Relaxed structures: Fm-3m Pt(110) on P21/m TaS3(10-1)

9 cells of Pt(110) on 2 of TaS3(10-1), with [1-11] along [010]; the film is strained by +3.4% and −1.8% in the plane and −0.6% along its normal. The learned potential PET-MAD placed the film on the substrate, for up to three pairs of terminations. DFT then relaxed up to 6 Å on each side of the interface, with the rest of the substrate held and the rest of the film rigid, and the same atoms of each slab alone.

The interface (Pt81S72Ta24), relaxed in r2SCAN+rVV10:
177
Lattice="6.6955 0 0 0 14.9459 0 0 0 43.2" pbc="T T F"
S 0.836 9.718 7.278
S 4.184 9.718 7.278
S 2.508 0.21 7.994
S 5.855 0.21 7.994
S 2.514 3.024 8.023
S 5.861 3.024 8.023
S 2.509 12.326 8.104
S 5.857 12.326 8.104
S 2.507 5.113 8.293
S 5.855 5.113 8.293
S 0.835 8.158 8.639
S 4.183 8.158 8.639
Ta 2.509 9.973 9.143
Ta 5.857 9.973 9.143
Ta 0.835 13.844 9.22
Ta 4.183 13.844 9.22
Ta 0.837 3.886 9.71
Ta 4.184 3.886 9.71
S 0.838 1.412 10.408
S 4.186 1.412 10.408
S 0.837 11.243 10.46
S 4.184 11.243 10.46
S 0.836 6.194 10.834
S 4.184 6.194 10.834
S 2.51 13.888 11.104
S 5.857 13.888 11.104
S 2.511 3.73 11.54
S 5.858 3.73 11.54
S 2.511 8.822 11.467
S 5.858 8.822 11.467
Ta 2.511 1.255 12.237
Ta 5.859 1.255 12.237
Ta 2.511 6.221 12.712
Ta 5.859 6.221 12.712
Ta 0.837 10.091 12.783
Ta 4.185 10.091 12.783
S 2.511 11.911 13.261
S 5.859 11.911 13.261
S 0.837 0.037 13.652
S 4.185 0.037 13.652
S 0.837 7.744 13.839
S 4.185 7.744 13.839
S 0.837 2.124 13.91
S 4.185 2.124 13.91
S 0.837 4.911 13.956
S 4.185 4.911 13.956
S 2.511 10.363 14.634
S 5.859 10.363 14.634
S 0.837 12.991 16.26
S 4.185 12.991 16.26
S 2.511 3.497 16.939
S 5.859 3.497 16.939
S 2.511 6.283 16.985
S 5.859 6.283 16.985
S 2.511 0.664 17.055
S 5.859 0.664 17.055
S 2.511 8.37 17.242
S 5.859 8.37 17.242
S 0.837 11.442 17.633
S 4.185 11.442 17.633
Ta 2.511 13.263 18.112
Ta 5.859 13.263 18.112
Ta 0.837 2.186 18.182
Ta 4.185 2.186 18.182
Ta 0.837 7.153 18.657
Ta 4.185 7.153 18.657
S 0.852 4.651 19.392
S 4.195 4.664 19.369
S 0.843 14.584 19.367
S 4.169 14.574 19.37
S 0.83 9.454 19.892
S 4.202 9.451 19.889
S 2.533 2.218 20.055
S 5.864 2.22 20.056
S 2.454 12.089 20.354
S 5.86 6.947 20.508
S 2.527 6.955 20.512
S 5.804 12.184 20.459
Ta 2.557 4.452 21.24
Ta 5.842 4.463 21.236
Ta 0.92 13.506 21.66
Ta 3.961 13.482 21.654
Ta 2.505 9.5 21.758
Ta 5.879 9.496 21.779
S 5.799 0.339 22.051
S 2.491 0.452 22.064
S 0.916 3.162 22.737
S 4.312 3.222 22.74
S 0.84 11.142 22.805
S 4.099 11.064 22.828
S 0.826 5.281 22.85
S 4.091 5.437 22.924
S 0.912 8.112 22.944
S 4.269 8.09 22.977
S 5.76 13.617 23.268
S 2.4 13.677 23.641
Pt 0.906 2.31 24.925
Pt 5.375 8.738 24.876
Pt 3.327 10.419 24.926
Pt 0.977 7.18 25.031
Pt 1.157 11.942 25.009
Pt 3.014 0.47 25.09
Pt 5.292 3.68 25.065
Pt 3.279 5.474 25.1
Pt 5.516 13.705 25.375
Pt 5.387 1.288 26.314
Pt 0.955 4.677 26.286
Pt 0.991 9.54 26.3
Pt 3.118 2.912 26.359
Pt 5.468 6.289 26.375
Pt 3.238 7.935 26.371
Pt 5.492 11.196 26.368
Pt 3.22 12.892 26.478
Pt 0.973 14.612 26.529
Pt 0.935 2.15 27.712
Pt 1.004 7.085 27.748
Pt 5.464 8.752 27.724
Pt 3.215 10.396 27.709
Pt 3.202 0.467 27.829
Pt 5.415 3.782 27.751
Pt 3.207 5.421 27.772
Pt 0.965 12.025 27.762
Pt 5.443 13.756 27.889
Pt 5.446 1.319 29.131
Pt 3.189 2.942 29.139
Pt 0.966 4.598 29.113
Pt 5.447 6.274 29.141
Pt 3.218 7.933 29.137
Pt 0.984 9.562 29.126
Pt 5.44 11.215 29.147
Pt 3.194 12.872 29.174
Pt 0.982 14.568 29.207
Pt 3.207 0.447 30.53
Pt 0.975 2.107 30.53
Pt 5.439 3.768 30.53
Pt 3.207 5.428 30.53
Pt 0.975 7.089 30.53
Pt 5.439 8.75 30.53
Pt 3.207 10.41 30.53
Pt 0.975 12.071 30.53
Pt 5.439 13.732 30.53
Pt 5.44 1.278 31.882
Pt 3.208 2.939 31.882
Pt 0.976 4.599 31.882
Pt 5.44 6.26 31.882
Pt 3.208 7.921 31.882
Pt 0.976 9.581 31.882
Pt 5.44 11.242 31.882
Pt 3.208 12.903 31.882
Pt 0.976 14.563 31.882
Pt 3.21 0.449 33.251
Pt 0.978 2.11 33.251
Pt 5.442 3.771 33.251
Pt 3.21 5.431 33.251
Pt 0.978 7.092 33.251
Pt 5.442 8.752 33.251
Pt 3.21 10.413 33.251
Pt 0.978 12.074 33.251
Pt 5.442 13.734 33.251
Pt 5.448 1.279 34.746
Pt 3.216 2.939 34.746
Pt 0.984 4.6 34.746
Pt 5.448 6.261 34.746
Pt 3.216 7.921 34.746
Pt 0.984 9.582 34.746
Pt 5.448 11.243 34.746
Pt 3.216 12.903 34.746
Pt 0.984 14.564 34.746
Pt 3.219 0.448 35.906
Pt 0.987 2.108 35.906
Pt 5.451 3.769 35.906
Pt 3.219 5.43 35.906
Pt 0.987 7.09 35.906
Pt 5.451 8.751 35.906
Pt 3.219 10.412 35.906
Pt 0.987 12.072 35.906
Pt 5.451 13.733 35.906

The strained slab of Fm-3m Pt(110) alone (Pt81), relaxed in r2SCAN+rVV10:
81
Lattice="6.6955 0 0 0 14.9459 0 0 0 24" pbc="T T F"
Pt 3.301 0.171 6.658
Pt 1.069 1.831 6.658
Pt 5.533 3.491 6.658
Pt 3.3 5.153 6.658
Pt 1.068 6.814 6.658
Pt 5.533 8.474 6.658
Pt 3.301 10.134 6.658
Pt 1.069 11.795 6.658
Pt 5.532 13.456 6.658
Pt 5.515 1.048 7.792
Pt 3.283 2.709 7.791
Pt 1.051 4.37 7.792
Pt 5.514 6.03 7.791
Pt 3.283 7.691 7.791
Pt 1.051 9.352 7.792
Pt 5.514 11.013 7.792
Pt 3.283 12.673 7.792
Pt 1.051 14.333 7.791
Pt 3.231 0.347 9.301
Pt 0.999 2.008 9.301
Pt 5.463 3.668 9.301
Pt 3.231 5.329 9.301
Pt 0.999 6.99 9.301
Pt 5.463 8.651 9.301
Pt 3.231 10.311 9.301
Pt 0.999 11.972 9.301
Pt 5.463 13.633 9.301
Pt 5.446 1.232 10.613
Pt 3.214 2.892 10.613
Pt 0.982 4.553 10.613
Pt 5.445 6.213 10.613
Pt 3.214 7.874 10.613
Pt 0.982 9.535 10.613
Pt 5.446 11.195 10.613
Pt 3.214 12.856 10.613
Pt 0.982 14.517 10.613
Pt 3.213 0.421 12.006
Pt 0.981 2.082 12.006
Pt 5.445 3.742 12.006
Pt 3.213 5.403 12.006
Pt 0.981 7.064 12.006
Pt 5.445 8.724 12.006
Pt 3.213 10.385 12.006
Pt 0.981 12.046 12.006
Pt 5.445 13.706 12.006
Pt 5.446 1.252 13.358
Pt 3.214 2.913 13.358
Pt 0.982 4.574 13.358
Pt 5.446 6.234 13.358
Pt 3.214 7.895 13.358
Pt 0.982 9.556 13.358
Pt 5.446 11.216 13.358
Pt 3.214 12.877 13.358
Pt 0.982 14.538 13.358
Pt 3.216 0.424 14.726
Pt 0.984 2.084 14.726
Pt 5.448 3.745 14.726
Pt 3.216 5.405 14.726
Pt 0.984 7.066 14.726
Pt 5.448 8.727 14.726
Pt 3.216 10.387 14.726
Pt 0.984 12.048 14.726
Pt 5.448 13.709 14.726
Pt 5.454 1.253 16.222
Pt 3.222 2.914 16.222
Pt 0.99 4.575 16.222
Pt 5.454 6.235 16.222
Pt 3.222 7.896 16.222
Pt 0.99 9.556 16.222
Pt 5.454 11.217 16.222
Pt 3.222 12.878 16.222
Pt 0.99 14.539 16.222
Pt 3.225 0.422 17.381
Pt 0.993 2.083 17.381
Pt 5.457 3.743 17.381
Pt 3.225 5.404 17.381
Pt 0.993 7.065 17.381
Pt 5.457 8.725 17.381
Pt 3.225 10.386 17.381
Pt 0.993 12.047 17.381
Pt 5.457 13.707 17.381
